Relaxed surfaces of Sr2NiMoO6 (I4/m)

Miller indices refer to the conventional cell with roughly a = 5.5 Å, c = 7.9 Å. A slab's termination, or an adsorbate's site, needn't be the most stable one. Unless it was free, the lattice is the bulk crystal's, which may come from another functional.

A (101) slab (8 Mo, 8 Ni, 48 O and 16 Sr atoms), relaxed in r2SCAN:
80
Lattice="5.5299 0 0 -0.0003 9.6519 0 0 0 33.5322" pbc="T T F"
Ni 0.121 3.145 8.239
O 1.818 3.612 8.596
O 5.283 1.468 8.829
O 4.39 4.278 8.875
O 2.489 6.232 8.903
O 1.401 8.947 8.898
Sr 0.015 6.468 8.975
O 4.235 8.605 8.998
Sr 2.788 1.358 9.086
Mo 2.784 4.768 9.903
Mo 0.007 9.481 9.905
O 1.219 5.174 10.919
O 2.964 3.143 11.018
O 4.131 0.542 11.123
O 1.261 0.829 11.082
O 3.929 5.69 11.104
O 0.213 7.951 11.083
Sr 2.776 7.989 11.089
Sr 5.503 2.997 11.277
Ni 2.769 1.495 12.249
Ni 0.005 6.278 12.233
Sr 2.773 4.666 13.35
O 1.593 6.918 13.316
Sr -0.001 9.523 13.314
O 4.279 2.155 13.431
O 5.367 4.63 13.402
O 2.603 9.451 13.397
O 1.442 2.466 13.451
O 4.264 7.287 13.451
Mo 2.765 7.888 14.483
Mo 5.526 3.085 14.556
O 1.28 8.497 15.522
Sr 2.768 1.445 15.6
O 0.166 1.525 15.628
O 4.061 3.706 15.593
O 2.912 6.342 15.608
Sr 5.516 6.299 15.637
O 3.967 8.831 15.638
O 1.211 4.033 15.663
Ni 0.002 9.484 16.747
Ni 2.762 4.692 16.785
O 1.553 0.491 17.869
O 4.234 0.817 17.94
O 2.598 2.999 17.904
Sr 5.526 3.079 17.932
O 4.327 5.345 17.894
O 5.382 7.834 17.924
Sr 2.778 7.877 17.896
O 1.484 5.679 18.01
Mo 2.769 1.439 18.976
Mo 5.529 6.288 19.05
O 1.322 2.058 20.082
O 4.015 2.369 20.101
O 0.161 4.725 20.136
O 4.03 6.889 20.081
O 2.927 9.546 20.13
Sr 2.765 4.653 20.219
O 1.171 7.257 20.217
Sr 5.521 9.51 20.182
Ni 5.526 3.029 21.283
Ni 2.759 7.898 21.299
Sr 2.791 1.527 22.255
O 1.504 3.695 22.45
O 4.163 3.982 22.409
O 2.551 6.224 22.449
Sr 5.518 6.186 22.443
O 4.365 8.486 22.428
O 5.33 1.381 22.514
O 1.545 9.002 22.614
Mo 2.757 4.695 23.627
Mo 5.51 9.408 23.629
Sr 5.506 3.166 24.446
O 4.059 5.57 24.534
O 1.363 5.229 24.634
Sr 2.749 7.708 24.557
O 0.275 7.944 24.629
O 3.904 0.245 24.657
O 3.011 3.055 24.703
O 0.947 0.911 24.936
Ni 2.643 1.379 25.293

A (112) slab (8 Mo, 8 Ni, 48 O and 16 Sr atoms), relaxed in r2SCAN with the first 32 atoms held:
80
Lattice="9.5968 0 0 3.1484 9.0665 0 0 0 26.4431" pbc="T T F"
O 9.69 3.138 11.654
O 6.466 7.671 11.654
Sr 1.649 1.053 11.831
Mo 8.04 2.186 11.831
Sr 4.835 3.32 11.832
Ni 1.63 4.453 11.831
Sr 8.022 5.586 11.831
Mo 4.816 6.72 11.831
Sr 11.207 7.853 11.832
Ni 8.002 8.986 11.831
O 6.39 1.235 12.009
O 3.166 5.768 12.009
O 8.826 1.075 13.182
O 7.473 3.422 13.177
O 5.601 5.608 13.182
O 4.249 7.955 13.177
O 3.828 0.925 13.266
O 2.475 3.271 13.261
O 10.2 5.458 13.266
O 8.848 7.804 13.261
O 4.91 3.111 14.434
O 11.283 7.645 14.434
Sr 6.466 1.026 14.612
Mo 3.26 2.16 14.612
Sr 9.651 3.293 14.612
Ni 6.447 4.426 14.612
Sr 3.242 5.559 14.612
Mo 9.633 6.693 14.612
Sr 6.427 7.827 14.612
Ni 3.222 8.96 14.612
O 1.611 1.208 14.789
O 7.983 5.741 14.789
O 3.855 0.978 7.788
O 2.443 3.426 7.832
O 10.228 5.511 7.788
O 8.816 7.959 7.832
Mo 3.289 2.258 8.862
O 4.955 3.225 8.903
Mo 9.662 6.791 8.861
O 11.328 7.758 8.902
Sr 6.254 0.979 9.186
O 1.506 1.209 9.155
Sr 9.842 3.469 9.164
Sr 3.03 5.512 9.186
O 7.879 5.742 9.155
Sr 6.618 8.001 9.164
Ni 6.44 4.496 9.252
Ni 3.216 9.03 9.252
O 8.566 0.964 10.433
O 4.019 1.1 10.424
O 7.29 3.259 10.416
O 2.635 3.396 10.45
O 5.342 5.498 10.433
O 10.392 5.633 10.423
O 4.066 7.793 10.416
O 9.008 7.929 10.45
O 8.666 0.95 15.994
O 4.01 1.087 16.027
O 7.281 3.246 16.02
O 2.735 3.382 16.01
O 5.441 5.484 15.993
O 10.383 5.62 16.027
O 4.057 7.779 16.019
O 9.108 7.915 16.01
Ni 1.637 4.383 17.191
Ni 8.009 8.916 17.191
Sr 1.458 0.878 17.279
O 9.794 3.138 17.288
Sr 5.046 3.368 17.257
Sr 7.831 5.411 17.279
O 6.57 7.67 17.288
Sr 11.419 7.9 17.257
O 6.345 1.121 17.541
O 3.122 5.654 17.541
Mo 8.011 2.088 17.582
Mo 4.787 6.622 17.582
O 8.857 0.92 18.611
O 5.633 5.453 18.611
O 7.445 3.368 18.656
O 4.222 7.902 18.655

A (001) slab (6 Mo, 6 Ni, 36 O and 12 Sr atoms), relaxed in r2SCAN with the first 20 atoms held:
60
Lattice="5.5299 0 0 0.0004 11.0595 0 0 0 25.3548" pbc="T T F"
Mo 0 0.001 11.66
O 1.52 1.163 11.656
O 4.369 1.521 11.663
Ni 2.765 2.766 11.66
O 1.161 4.011 11.656
O 4.01 4.369 11.664
Mo 0 5.531 11.66
O 1.52 6.692 11.656
O 4.369 7.051 11.663
Ni 2.765 8.296 11.66
O 1.162 9.541 11.656
O 4.01 9.899 11.664
O 0.006 0.002 13.577
Sr 2.764 0.002 13.638
Sr 0.001 2.766 13.638
O 0.006 5.531 13.577
Sr 2.764 5.532 13.638
Sr 0.001 8.296 13.638
O 2.759 2.766 13.699
O 2.76 8.296 13.699
Ni 0 0 7.728
O 4.077 1.43 7.713
O 1.431 1.453 7.719
O 1.453 4.099 7.718
O 4.099 4.077 7.712
Ni 0 5.53 7.728
O 1.431 6.983 7.719
O 4.077 6.96 7.713
O 1.454 9.628 7.718
O 4.099 9.606 7.712
Mo 2.767 2.765 7.862
Mo 2.767 8.294 7.862
Sr 2.765 0 9.573
Sr 0.001 2.765 9.573
Sr 2.765 5.53 9.573
Sr 0.001 8.294 9.573
O 5.523 -0.001 9.723
O 2.771 2.763 9.68
O 5.523 5.529 9.723
O 2.771 8.293 9.68
O 3.947 1.27 15.619
O 1.265 1.595 15.642
Mo 2.767 2.769 15.626
O 4.269 3.949 15.615
O 1.593 4.273 15.638
O 3.947 6.8 15.619
O 1.265 7.125 15.642
Mo 2.767 8.299 15.626
O 4.269 9.479 15.615
O 1.593 9.803 15.638
Ni 0.003 0.005 15.715
Ni 0.003 5.535 15.715
Sr 2.809 0.004 17.465
Sr 0.003 2.799 17.465
Sr 2.809 5.533 17.465
Sr 0.003 8.328 17.465
O 2.787 2.772 17.567
O 2.787 8.302 17.567
O 5.492 5.506 17.745
O 5.493 11.036 17.745
